Relaxed crystal structures

CaAg3F6 (Cmmm), relaxed in r2SCAN:
{"group": "Cmmm", "cell": {"a": 7.28, "b": 11.587, "c": 3.736}, "sites": [["Ag", "2a", 0, 0, 0], ["Ag", "4f", 0.25, 0.25, 0.5], ["Ca", "2b", 0.5, 0, 0], ["F", "4j", 0, 0.3825, 0.5], ["F", "8p", 0.2173, 0.1177, 0]]}

CaAg3F6 (C2/m), relaxed in r2SCAN:
{"group": "C2/m", "cell": {"a": 7.183, "b": 11.682, "c": 3.76, "beta": 102.19}, "sites": [["Ag", "2a", 0, 0, 0], ["Ag", "4f", 0.25, 0.25, 0.5], ["Ca", "2b", 0, 0.5, 0], ["F", "4h", 0, 0.3834, 0.5], ["F", "8j", 0.2097, 0.1169, -0.1018]]}

Ca7Ag24CuF48 (Cmm2), relaxed in r2SCAN:
{"group": "Cmm2", "cell": {"a": 14.611, "b": 14.893, "c": 11.577}, "sites": [["Cu", "2a", 0, 0, 0.1092], ["Ca", "2b", 0, 0.5, 0.0125], ["Ca", "4e", 0, 0.248, 0.0033], ["Ca", "4d", 0.2527, 0, 0.5168], ["Ca", "4c", 0.25, 0.25, 0.5138], ["Ag", "4d", 0.2501, 0, -0.0073], ["Ag", "4c", 0.25, 0.25, -0.0011], ["Ag", "2a", 0, 0, 0.475], ["Ag", "2b", 0, 0.5, 0.4962], ["Ag", "4e", 0, 0.2494, 0.4936], ["Ag", "8f", 0.1532, 0.1286, 0.2461], ["Ag", "8f", 0.1336, 0.3743, 0.2513], ["Ag", "8f", 0.1216, 0.1249, 0.7492], ["Ag", "8f", 0.1115, 0.3751, 0.7509], ["F", "4e", 0, 0.1236, 0.1275], ["F", "4e", 0, 0.3735, 0.1287], ["F", "4e", 0, 0.1377, 0.8639], ["F", "4e", 0, 0.3744, 0.896], ["F", "8f", 0.2512, 0.1228, 0.4043], ["F", "8f", 0.2504, 0.1249, 0.6385], ["F", "4d", 0.1306, 0, 0.106], ["F", "4d", 0.3527, 0, 0.1224], ["F", "8f", 0.1403, 0.2478, 0.1167], ["F", "4d", 0.1634, 0, 0.8501], ["F", "4d", 0.3666, 0, 0.8839], ["F", "8f", 0.1424, 0.2553, 0.8823], ["F", "4d", 0.1056, 0, 0.3543], ["F", "4d", 0.3912, 0, 0.3806], ["F", "8f", 0.1142, 0.2497, 0.3808], ["F", "4d", 0.1058, 0, 0.5966], ["F", "4d", 0.3936, 0, 0.6179], ["F", "8f", 0.1072, 0.2485, 0.6186]]}

LiAg24Ca7F48 (Cmm2), relaxed in r2SCAN:
{"group": "Cmm2", "cell": {"a": 14.627, "b": 14.863, "c": 11.56}, "sites": [["Li", "2a", 0, 0, 0.0805], ["Ca", "2b", 0, 0.5, 0.0086], ["Ca", "4e", 0, 0.2453, 0.0012], ["Ca", "4d", 0.2497, 0, 0.5043], ["Ca", "4c", 0.25, 0.25, 0.5045], ["Ag", "4d", 0.2514, 0, -0.0057], ["Ag", "4c", 0.25, 0.25, 0.0002], ["Ag", "2a", 0, 0, 0.4888], ["Ag", "2b", 0, 0.5, 0.4989], ["Ag", "4e", 0, 0.2472, 0.4982], ["Ag", "8f", 0.135, 0.124, 0.2438], ["Ag", "8f", 0.1272, 0.3737, 0.2516], ["Ag", "8f", 0.1272, 0.1261, 0.7488], ["Ag", "8f", 0.1163, 0.376, 0.7504], ["F", "4e", 0, 0.1221, 0.1193], ["F", "4e", 0, 0.3724, 0.1246], ["F", "4e", 0, 0.139, 0.8494], ["F", "4e", 0, 0.3737, 0.8914], ["F", "8f", 0.2536, 0.125, 0.3904], ["F", "8f", 0.2486, 0.1249, 0.6276], ["F", "4d", 0.1414, 0, 0.1104], ["F", "4d", 0.356, 0, 0.12], ["F", "8f", 0.1416, 0.2499, 0.1174], ["F", "4d", 0.1643, 0, 0.8518], ["F", "4d", 0.3647, 0, 0.8839], ["F", "8f", 0.1427, 0.2537, 0.8831], ["F", "4d", 0.1103, 0, 0.3734], ["F", "4d", 0.3924, 0, 0.381], ["F", "8f", 0.1094, 0.2435, 0.3815], ["F", "4d", 0.1077, 0, 0.6071], ["F", "4d", 0.3904, 0, 0.6158], ["F", "8f", 0.1087, 0.2513, 0.6176]]}

Ca7Ag24AuF48 (Cmm2), relaxed in r2SCAN:
{"group": "Cmm2", "cell": {"a": 14.701, "b": 14.966, "c": 11.55}, "sites": [["Au", "2a", 0, 0, 0.1198], ["Ca", "2b", 0, 0.5, 0.0097], ["Ca", "4e", 0, 0.2513, -0.0006], ["Ca", "4d", 0.2507, 0, 0.5165], ["Ca", "4c", 0.25, 0.25, 0.515], ["Ag", "4d", 0.2567, 0, -0.0103], ["Ag", "4c", 0.25, 0.25, -0.0028], ["Ag", "2a", 0, 0, 0.4757], ["Ag", "2b", 0, 0.5, 0.492], ["Ag", "4e", 0, 0.2482, 0.4933], ["Ag", "8f", 0.1574, 0.1305, 0.248], ["Ag", "8f", 0.1313, 0.3735, 0.2509], ["Ag", "8f", 0.1228, 0.1248, 0.7511], ["Ag", "8f", 0.1095, 0.3748, 0.7457], ["F", "4e", 0, 0.1342, 0.1313], ["F", "4e", 0, 0.3731, 0.1261], ["F", "4e", 0, 0.1398, 0.8622], ["F", "4e", 0, 0.3756, 0.893], ["F", "8f", 0.2547, 0.1231, 0.4054], ["F", "8f", 0.2499, 0.1244, 0.639], ["F", "4d", 0.1456, 0, 0.1107], ["F", "4d", 0.3577, 0, 0.1187], ["F", "8f", 0.1415, 0.2487, 0.116], ["F", "4d", 0.1649, 0, 0.853], ["F", "4d", 0.3691, 0, 0.8761], ["F", "8f", 0.1423, 0.2576, 0.8811], ["F", "4d", 0.109, 0, 0.3588], ["F", "4d", 0.3926, 0, 0.3753], ["F", "8f", 0.1149, 0.2475, 0.3811], ["F", "4d", 0.1048, 0, 0.5984], ["F", "4d", 0.3932, 0, 0.6127], ["F", "8f", 0.1076, 0.2476, 0.6184]]}

Ca7Ag24ZnF48 (Cmm2), relaxed in r2SCAN:
{"group": "Cmm2", "cell": {"a": 14.558, "b": 14.597, "c": 11.609}, "sites": [["Zn", "2a", 0, 0, 0.041], ["Ca", "2b", 0, 0.5, 0.0127], ["Ca", "4e", 0, 0.2389, 0.0153], ["Ca", "4d", 0.2537, 0, 0.5188], ["Ca", "4c", 0.25, 0.25, 0.5146], ["Ag", "4d", 0.2545, 0, -0.0173], ["Ag", "4c", 0.25, 0.25, -0.0103], ["Ag", "2a", 0, 0, 0.4828], ["Ag", "2b", 0, 0.5, 0.4961], ["Ag", "4e", 0, 0.2449, 0.4896], ["Ag", "8f", 0.148, 0.1204, 0.2437], ["Ag", "8f", 0.1376, 0.3734, 0.2483], ["Ag", "8f", 0.1012, 0.1207, 0.7462], ["Ag", "8f", 0.1143, 0.3705, 0.754], ["F", "4e", 0, 0.1138, 0.1467], ["F", "4e", 0, 0.3716, 0.1327], ["F", "4e", 0, 0.099, 0.9194], ["F", "4e", 0, 0.3656, 0.9001], ["F", "8f", 0.2515, 0.1237, 0.4006], ["F", "8f", 0.2523, 0.1267, 0.6376], ["F", "4d", 0.1387, 0, 0.0896], ["F", "4d", 0.352, 0, 0.1165], ["F", "8f", 0.1439, 0.2436, 0.113], ["F", "4d", 0.1712, 0, 0.8411], ["F", "4d", 0.3729, 0, 0.8823], ["F", "8f", 0.1368, 0.235, 0.8794], ["F", "4d", 0.1102, 0, 0.3694], ["F", "4d", 0.392, 0, 0.38], ["F", "8f", 0.1103, 0.2481, 0.3764], ["F", "4d", 0.1057, 0, 0.6062], ["F", "4d", 0.3955, 0, 0.6187], ["F", "8f", 0.1042, 0.2457, 0.6138]]}

Ca7Ag24BeF48 (Cm), relaxed in r2SCAN:
{"group": "Cm", "cell": {"a": 14.767, "b": 14.505, "c": 11.422, "beta": 90.72}, "sites": [["Be", "2a", 0.0504, 0, 0.0582], ["Ca", "2a", 0.48, 0, 0.0182], ["Ca", "4b", -0.0008, 0.2424, -0.0002], ["Ca", "2a", 0.2558, 0, 0.503], ["Ca", "2a", 0.748, 0, 0.5085], ["Ca", "4b", 0.2487, 0.2502, 0.5029], ["Ag", "2a", 0.2344, 0, -0.0541], ["Ag", "2a", 0.745, 0, -0.0066], ["Ag", "4b", 0.2503, 0.2449, 0.0142], ["Ag", "2a", 0.0033, 0, 0.5244], ["Ag", "2a", 0.5007, 0, 0.484], ["Ag", "4b", -0.0004, 0.2488, 0.4945], ["Ag", "4b", 0.0989, 0.1261, 0.271], ["Ag", "4b", 0.8927, 0.1187, 0.2586], ["Ag", "4b", 0.1423, 0.3777, 0.2351], ["Ag", "4b", 0.8528, 0.3741, 0.2357], ["Ag", "4b", 0.1404, 0.1243, 0.7667], ["Ag", "4b", 0.8645, 0.1289, 0.7577], ["Ag", "4b", 0.1058, 0.3703, 0.743], ["Ag", "4b", 0.8971, 0.3713, 0.7435], ["F", "4b", -0.0013, 0.091, 0.0847], ["F", "4b", -0.0097, 0.3675, 0.1323], ["F", "4b", -0.0036, 0.1548, 0.8308], ["F", "4b", 0.0084, 0.3774, 0.898], ["F", "4b", 0.2431, 0.1256, 0.3826], ["F", "4b", 0.7593, 0.1225, 0.3892], ["F", "4b", 0.2571, 0.1237, 0.6277], ["F", "4b", 0.7448, 0.1259, 0.6353], ["F", "2a", 0.1362, 0, 0.1413], ["F", "2a", 0.8131, 0, 0.1528], ["F", "2a", 0.3413, 0, 0.1106], ["F", "2a", 0.6274, 0, 0.0958], ["F", "4b", 0.1337, 0.2351, 0.1234], ["F", "4b", 0.8655, 0.2263, 0.1208], ["F", "2a", 0.0878, 0, 0.9322], ["F", "2a", 0.851, 0, 0.8746], ["F", "2a", 0.3667, 0, 0.8723], ["F", "2a", 0.6633, 0, 0.8471], ["F", "4b", 0.1447, 0.2483, 0.8892], ["F", "4b", 0.8546, 0.2663, 0.8908], ["F", "2a", 0.1095, 0, 0.4054], ["F", "2a", 0.9071, 0, 0.3872], ["F", "2a", 0.3869, 0, 0.3758], ["F", "2a", 0.6092, 0, 0.3692], ["F", "4b", 0.1101, 0.2649, 0.3783], ["F", "4b", 0.8917, 0.2627, 0.3733], ["F", "2a", 0.1113, 0, 0.6466], ["F", "2a", 0.8848, 0, 0.6208], ["F", "2a", 0.3998, 0, 0.6118], ["F", "2a", 0.6067, 0, 0.6047], ["F", "4b", 0.111, 0.2414, 0.6128], ["F", "4b", 0.8898, 0.2395, 0.6129]]}

Ca7Ag24BeF48 (Cm), relaxed in r2SCAN:
{"group": "Cm", "cell": {"a": 13.687, "b": 14.403, "c": 12.604, "beta": 94.41}, "sites": [["Be", "2a", 0.0731, 0, 0.9733], ["Ca", "2a", 0.267, 0, 0.5262], ["Ca", "2a", 0.5163, 0, 0.0194], ["Ca", "2a", 0.7612, 0, 0.5069], ["Ca", "4b", -0.0005, 0.2364, -0.0002], ["Ca", "4b", 0.2697, 0.2483, 0.5212], ["Ag", "2a", 0.0796, 0, 0.7311], ["Ag", "2a", 0.8603, 0, 0.2524], ["Ag", "2a", 0.3718, 0, 0.2456], ["Ag", "2a", 0.6214, 0, 0.7442], ["Ag", "4b", 0.127, 0.2478, 0.7527], ["Ag", "4b", 0.8705, 0.2512, 0.2448], ["Ag", "4b", 0.2681, 0.1234, -0.029], ["Ag", "4b", 0.1145, 0.1205, 0.2673], ["Ag", "4b", 0.8926, 0.1128, 0.7511], ["Ag", "4b", 0.7435, 0.1306, 0.0074], ["Ag", "4b", 0.3634, 0.1228, 0.7694], ["Ag", "4b", 0.0154, 0.1269, 0.4757], ["Ag", "4b", 0.5112, 0.1273, 0.486], ["Ag", "4b", 0.6116, 0.133, 0.2727], ["F", "4b", 0.072, 0.0921, 0.0347], ["F", "4b", 0.8728, 0.1455, 0.9251], ["F", "4b", 0.3654, 0.1258, 0.577], ["F", "4b", 0.192, 0.1249, 0.4469], ["F", "4b", 0.6032, 0.1321, 0.0786], ["F", "4b", 0.4396, 0.1239, 0.9448], ["F", "4b", 0.8603, 0.1215, 0.5715], ["F", "4b", 0.6801, 0.1333, 0.4516], ["F", "2a", 0.1724, 0, 0.9136], ["F", "2a", 0.996, 0, 0.875], ["F", "2a", 0.0088, 0, 0.2287], ["F", "2a", 0.7984, 0, 0.0943], ["F", "2a", 0.2549, 0, 0.7066], ["F", "2a", 0.0961, 0, 0.5634], ["F", "2a", 0.4026, 0, 0.4113], ["F", "2a", 0.2255, 0, 0.2705], ["F", "2a", 0.6475, 0, 0.9123], ["F", "2a", 0.5195, 0, 0.21], ["F", "2a", 0.4758, 0, 0.7748], ["F", "2a", 0.3505, 0, 0.0792], ["F", "2a", 0.9077, 0, 0.4157], ["F", "2a", 0.7212, 0, 0.31], ["F", "2a", 0.7676, 0, 0.7041], ["F", "2a", 0.5992, 0, 0.5762], ["F", "4b", 0.1561, 0.2451, 0.9223], ["F", "4b", 0.0132, 0.2326, 0.1916], ["F", "4b", 0.985, 0.2459, 0.7998], ["F", "4b", 0.8425, 0.2664, 0.0805], ["F", "4b", 0.4044, 0.2541, 0.4112], ["F", "4b", 0.2707, 0.2548, 0.7081], ["F", "4b", 0.2241, 0.2421, 0.2769], ["F", "4b", 0.0963, 0.2418, 0.5869]]}

Ca7Ag24PdF48 (Cm), relaxed in r2SCAN:
{"group": "Cm", "cell": {"a": 13.688, "b": 14.967, "c": 12.402, "beta": 94.93}, "sites": [["Pd", "2a", 0.0744, 0, 0.0632], ["Ca", "2a", 0.2653, 0, 0.5068], ["Ca", "2a", 0.5158, 0, 0.0025], ["Ca", "2a", 0.7604, 0, 0.5075], ["Ca", "4b", -0.0027, 0.2539, -0.0008], ["Ca", "4b", 0.2641, 0.2512, 0.5098], ["Ag", "2a", 0.118, 0, 0.7414], ["Ag", "2a", 0.863, 0, 0.25], ["Ag", "2a", 0.3597, 0, 0.24], ["Ag", "2a", 0.6193, 0, 0.7446], ["Ag", "4b", 0.125, 0.2495, 0.7486], ["Ag", "4b", 0.8703, 0.2499, 0.2492], ["Ag", "4b", 0.253, 0.1256, 0.9731], ["Ag", "4b", 0.1154, 0.1344, 0.2719], ["Ag", "4b", 0.881, 0.1278, 0.7494], ["Ag", "4b", 0.75, 0.1286, 0.0023], ["Ag", "4b", 0.3654, 0.1226, 0.7621], ["Ag", "4b", 0.0136, 0.1228, 0.4845], ["Ag", "4b", 0.508, 0.1275, 0.4867], ["Ag", "4b", 0.6112, 0.1212, 0.2676], ["F", "4b", 0.0816, 0.131, 0.0686], ["F", "4b", 0.8898, 0.1468, 0.9236], ["F", "4b", 0.3578, 0.1264, 0.567], ["F", "4b", 0.1878, 0.1274, 0.4446], ["F", "4b", 0.5982, 0.1265, 0.0661], ["F", "4b", 0.4201, 0.1173, 0.9513], ["F", "4b", 0.8568, 0.1231, 0.5704], ["F", "4b", 0.6753, 0.1257, 0.4571], ["F", "2a", 0.1403, 0, 0.927], ["F", "2a", 0.9639, 0, 0.7626], ["F", "2a", 0.014, 0, 0.2042], ["F", "2a", 0.8066, 0, 0.0905], ["F", "2a", 0.2703, 0, 0.7014], ["F", "2a", 0.1018, 0, 0.5597], ["F", "2a", 0.4064, 0, 0.4052], ["F", "2a", 0.2193, 0, 0.2915], ["F", "2a", 0.6586, 0, 0.9112], ["F", "2a", 0.504, 0, 0.193], ["F", "2a", 0.4801, 0, 0.7991], ["F", "2a", 0.315, 0, 0.0763], ["F", "2a", 0.9096, 0, 0.4164], ["F", "2a", 0.721, 0, 0.3097], ["F", "2a", 0.7604, 0, 0.6961], ["F", "2a", 0.5828, 0, 0.5783], ["F", "4b", 0.1535, 0.2452, 0.9206], ["F", "4b", 0.0138, 0.2548, 0.2017], ["F", "4b", 0.9817, 0.2663, 0.7982], ["F", "4b", 0.8377, 0.2603, 0.0825], ["F", "4b", 0.4116, 0.2568, 0.416], ["F", "4b", 0.2735, 0.2548, 0.7048], ["F", "4b", 0.2297, 0.2603, 0.2991], ["F", "4b", 0.0974, 0.2427, 0.5786]]}

Ca7Ag24CuF48 (Cm), relaxed in r2SCAN:
{"group": "Cm", "cell": {"a": 13.723, "b": 14.842, "c": 12.392, "beta": 94.88}, "sites": [["Cu", "2a", 0.0816, 0, 0.0696], ["Ca", "2a", 0.2713, 0, 0.5248], ["Ca", "2a", 0.5119, 0, 0.006], ["Ca", "2a", 0.7667, 0, 0.505], ["Ca", "4b", 0.0017, 0.2482, 0.0016], ["Ca", "4b", 0.2642, 0.2502, 0.5076], ["Ag", "2a", 0.1196, 0, 0.7531], ["Ag", "2a", 0.8639, 0, 0.2459], ["Ag", "2a", 0.3572, 0, 0.2322], ["Ag", "2a", 0.6138, 0, 0.7447], ["Ag", "4b", 0.125, 0.2461, 0.7453], ["Ag", "4b", 0.8692, 0.2493, 0.2498], ["Ag", "4b", 0.2566, 0.1262, 0.972], ["Ag", "4b", 0.1124, 0.1345, 0.2742], ["Ag", "4b", 0.8784, 0.1259, 0.7488], ["Ag", "4b", 0.7475, 0.1286, -0.0005], ["Ag", "4b", 0.3669, 0.1271, 0.7674], ["Ag", "4b", 0.0174, 0.1197, 0.4814], ["Ag", "4b", 0.5067, 0.1277, 0.4849], ["Ag", "4b", 0.6109, 0.1217, 0.2707], ["F", "4b", 0.0879, 0.1253, 0.0725], ["F", "4b", 0.8896, 0.1445, 0.925], ["F", "4b", 0.3598, 0.1289, 0.5749], ["F", "4b", 0.1988, 0.1188, 0.4363], ["F", "4b", 0.5991, 0.1265, 0.0695], ["F", "4b", 0.4252, 0.1244, 0.9513], ["F", "4b", 0.8597, 0.1233, 0.568], ["F", "4b", 0.6744, 0.1231, 0.4627], ["F", "2a", 0.1458, 0, 0.9392], ["F", "2a", 0.9631, 0, 0.7657], ["F", "2a", 0.0108, 0, 0.1973], ["F", "2a", 0.8034, 0, 0.0876], ["F", "2a", 0.274, 0, 0.7156], ["F", "2a", 0.1074, 0, 0.5703], ["F", "2a", 0.3903, 0, 0.3999], ["F", "2a", 0.206, 0, 0.2307], ["F", "2a", 0.656, 0, 0.9109], ["F", "2a", 0.5072, 0, 0.2043], ["F", "2a", 0.4773, 0, 0.8048], ["F", "2a", 0.3379, 0, 0.0646], ["F", "2a", 0.915, 0, 0.4128], ["F", "2a", 0.7257, 0, 0.3108], ["F", "2a", 0.7534, 0, 0.6903], ["F", "2a", 0.5642, 0, 0.5818], ["F", "4b", 0.1532, 0.2443, 0.9194], ["F", "4b", 0.012, 0.253, 0.2002], ["F", "4b", 0.9823, 0.2606, 0.7955], ["F", "4b", 0.8348, 0.2588, 0.0838], ["F", "4b", 0.4133, 0.2539, 0.4163], ["F", "4b", 0.2731, 0.2585, 0.704], ["F", "4b", 0.2299, 0.2637, 0.3041], ["F", "4b", 0.103, 0.2345, 0.573]]}

LiAg24Ca7F48 (Cm), relaxed in r2SCAN:
{"group": "Cm", "cell": {"a": 13.654, "b": 14.847, "c": 12.389, "beta": 94.48}, "sites": [["Li", "2a", 0.0648, 0, 0.0465], ["Ca", "2a", 0.2635, 0, 0.5136], ["Ca", "2a", 0.5078, 0, 0.005], ["Ca", "2a", 0.7617, 0, 0.5062], ["Ca", "4b", 0.0027, 0.2452, 0.0026], ["Ca", "4b", 0.2606, 0.2491, 0.5056], ["Ag", "2a", 0.1202, 0, 0.7464], ["Ag", "2a", 0.8668, 0, 0.2465], ["Ag", "2a", 0.3682, 0, 0.2416], ["Ag", "2a", 0.617, 0, 0.7469], ["Ag", "4b", 0.1244, 0.2513, 0.7465], ["Ag", "4b", 0.8695, 0.2514, 0.2494], ["Ag", "4b", 0.252, 0.1234, 0.9814], ["Ag", "4b", 0.1152, 0.1256, 0.2582], ["Ag", "4b", 0.8773, 0.1256, 0.7496], ["Ag", "4b", 0.7476, 0.1281, 0.0041], ["Ag", "4b", 0.3657, 0.1265, 0.7665], ["Ag", "4b", 0.0121, 0.1232, 0.478], ["Ag", "4b", 0.5055, 0.1261, 0.49], ["Ag", "4b", 0.6137, 0.1244, 0.2679], ["F", "4b", 0.0938, 0.1233, 0.0625], ["F", "4b", 0.8878, 0.141, 0.9283], ["F", "4b", 0.3526, 0.1261, 0.5713], ["F", "4b", 0.1824, 0.1218, 0.4403], ["F", "4b", 0.5981, 0.1273, 0.0679], ["F", "4b", 0.4229, 0.1259, 0.9496], ["F", "4b", 0.8556, 0.1244, 0.566], ["F", "4b", 0.6728, 0.1252, 0.4574], ["F", "2a", 0.1527, 0, 0.9151], ["F", "2a", 0.9704, 0, 0.765], ["F", "2a", 0.0085, 0, 0.194], ["F", "2a", 0.8024, 0, 0.0891], ["F", "2a", 0.2685, 0, 0.7076], ["F", "2a", 0.0986, 0, 0.5766], ["F", "2a", 0.4007, 0, 0.4097], ["F", "2a", 0.2219, 0, 0.2724], ["F", "2a", 0.6542, 0, 0.9132], ["F", "2a", 0.5154, 0, 0.2014], ["F", "2a", 0.4767, 0, 0.801], ["F", "2a", 0.3401, 0, 0.0741], ["F", "2a", 0.9136, 0, 0.4138], ["F", "2a", 0.7287, 0, 0.3098], ["F", "2a", 0.7592, 0, 0.696], ["F", "2a", 0.5801, 0, 0.5809], ["F", "4b", 0.158, 0.2514, 0.9157], ["F", "4b", 0.0129, 0.2494, 0.1999], ["F", "4b", 0.983, 0.256, 0.7975], ["F", "4b", 0.8353, 0.2599, 0.0838], ["F", "4b", 0.4098, 0.2497, 0.416], ["F", "4b", 0.2692, 0.2544, 0.7003], ["F", "4b", 0.2283, 0.2568, 0.3018], ["F", "4b", 0.0943, 0.2392, 0.5784]]}

LiAg24Ca7F48 (Cm), relaxed in HSE06:
{"group": "Cm", "cell": {"a": 13.94, "b": 14.875, "c": 12.663, "beta": 94.66}, "sites": [["Li", "2a", 0.0543, 0, 0.0367], ["Ca", "2a", 0.252, 0, 0.4774], ["Ca", "2a", 0.504, 0, -0.0045], ["Ca", "2a", 0.7384, 0, 0.508], ["Ca", "4b", -0.0079, 0.2453, 0.0063], ["Ca", "4b", 0.2507, 0.2505, 0.4973], ["Ag", "2a", 0.1283, 0, 0.7537], ["Ag", "2a", 0.8745, 0, 0.2433], ["Ag", "2a", 0.3788, 0, 0.2408], ["Ag", "2a", 0.622, 0, 0.7502], ["Ag", "4b", 0.133, 0.2485, 0.7504], ["Ag", "4b", 0.8745, 0.2532, 0.2546], ["Ag", "4b", 0.249, 0.1175, 0.9871], ["Ag", "4b", 0.1171, 0.1249, 0.2472], ["Ag", "4b", 0.8791, 0.1237, 0.751], ["Ag", "4b", 0.7476, 0.1272, 0.0061], ["Ag", "4b", 0.3768, 0.1299, 0.7519], ["Ag", "4b", 0.0027, 0.1161, 0.5098], ["Ag", "4b", 0.4954, 0.1275, 0.5077], ["Ag", "4b", 0.6283, 0.1208, 0.2543], ["F", "4b", 0.0913, 0.1294, 0.0595], ["F", "4b", 0.8865, 0.1363, 0.9417], ["F", "4b", 0.3324, 0.119, 0.5606], ["F", "4b", 0.1632, 0.1272, 0.43], ["F", "4b", 0.5978, 0.1294, 0.0545], ["F", "4b", 0.4184, 0.126, 0.9437], ["F", "4b", 0.837, 0.1191, 0.5478], ["F", "4b", 0.6546, 0.1275, 0.4477], ["F", "2a", 0.127, 0, 0.9161], ["F", "2a", 0.982, 0, 0.7239], ["F", "2a", 0.0008, 0, 0.171], ["F", "2a", 0.7886, 0, 0.0987], ["F", "2a", 0.2746, 0, 0.7799], ["F", "2a", 0.133, 0, 0.5914], ["F", "2a", 0.4097, 0, 0.4022], ["F", "2a", 0.2396, 0, 0.2849], ["F", "2a", 0.654, 0, 0.9106], ["F", "2a", 0.5176, 0, 0.1924], ["F", "2a", 0.485, 0, 0.7964], ["F", "2a", 0.3452, 0, 0.0806], ["F", "2a", 0.955, 0, 0.3861], ["F", "2a", 0.7502, 0, 0.3225], ["F", "2a", 0.7587, 0, 0.7018], ["F", "2a", 0.5863, 0, 0.5894], ["F", "4b", 0.1868, 0.2556, 0.9052], ["F", "4b", 0.0113, 0.2575, 0.2035], ["F", "4b", 1.0005, 0.244, 0.8119], ["F", "4b", 0.8398, 0.2581, 0.0946], ["F", "4b", 0.4062, 0.2475, 0.416], ["F", "4b", 0.2666, 0.2549, 0.6909], ["F", "4b", 0.2369, 0.2563, 0.2999], ["F", "4b", 0.0875, 0.2419, 0.5926]]}

LiAg24Ca7F48 (Cm), relaxed in r2SCAN:
{"group": "Cm", "cell": {"a": 13.685, "b": 14.387, "c": 12.531, "beta": 95.39}, "sites": [["Li", "2a", 0.0027, 0, 0.0017], ["Ca", "2a", 0.2451, 0, 0.4759], ["Ca", "2a", 0.5026, 0, 0.0001], ["Ca", "2a", 0.7292, 0, 0.5119], ["Ca", "4b", 0.009, 0.2416, 0.0065], ["Ca", "4b", 0.2447, 0.2536, 0.4954], ["Ag", "2a", 0.1219, 0, 0.7621], ["Ag", "2a", 0.8857, 0, 0.2454], ["Ag", "2a", 0.3725, 0, 0.2404], ["Ag", "2a", 0.614, 0, 0.7518], ["Ag", "4b", 0.1221, 0.2474, 0.7467], ["Ag", "4b", 0.877, 0.2474, 0.2514], ["Ag", "4b", 0.2545, 0.1225, 0.9826], ["Ag", "4b", 0.1148, 0.1246, 0.252], ["Ag", "4b", 0.8661, 0.1183, 0.7702], ["Ag", "4b", 0.761, 0.1218, 0.9895], ["Ag", "4b", 0.3691, 0.1304, 0.7516], ["Ag", "4b", -0.0042, 0.1078, 0.5204], ["Ag", "4b", 0.4888, 0.1283, 0.5021], ["Ag", "4b", 0.6449, 0.111, 0.2401], ["F", "4b", 0.1267, 0.139, 0.0814], ["F", "4b", 0.9295, 0.1066, 0.9538], ["F", "4b", 0.3246, 0.1208, 0.5638], ["F", "4b", 0.1513, 0.1284, 0.4285], ["F", "4b", 0.5956, 0.1272, 0.0565], ["F", "4b", 0.4155, 0.1328, 0.9424], ["F", "4b", 0.8332, 0.1179, 0.5526], ["F", "4b", 0.6463, 0.1242, 0.4352], ["F", "2a", 0.1147, 0, 0.9245], ["F", "2a", 0.9732, 0, 0.7128], ["F", "2a", 1.0019, 0, 0.1525], ["F", "2a", 0.7731, 0, 0.1235], ["F", "2a", 0.2717, 0, 0.8042], ["F", "2a", 0.1341, 0, 0.5981], ["F", "2a", 0.3998, 0, 0.4104], ["F", "2a", 0.223, 0, 0.2827], ["F", "2a", 0.6588, 0, 0.9146], ["F", "2a", 0.5182, 0, 0.1949], ["F", "2a", 0.4751, 0, 0.8031], ["F", "2a", 0.3401, 0, 0.0718], ["F", "2a", 0.9935, 0, 0.3723], ["F", "2a", 0.7703, 0, 0.3412], ["F", "2a", 0.7553, 0, 0.7032], ["F", "2a", 0.5742, 0, 0.5863], ["F", "4b", 0.1632, 0.249, 0.9108], ["F", "4b", 0.0205, 0.2542, 0.2071], ["F", "4b", 0.9826, 0.2382, 0.801], ["F", "4b", 0.8486, 0.2411, 0.0844], ["F", "4b", 0.4042, 0.2517, 0.4191], ["F", "4b", 0.2632, 0.2605, 0.6963], ["F", "4b", 0.2345, 0.2554, 0.2979], ["F", "4b", 0.0867, 0.246, 0.5818]]}
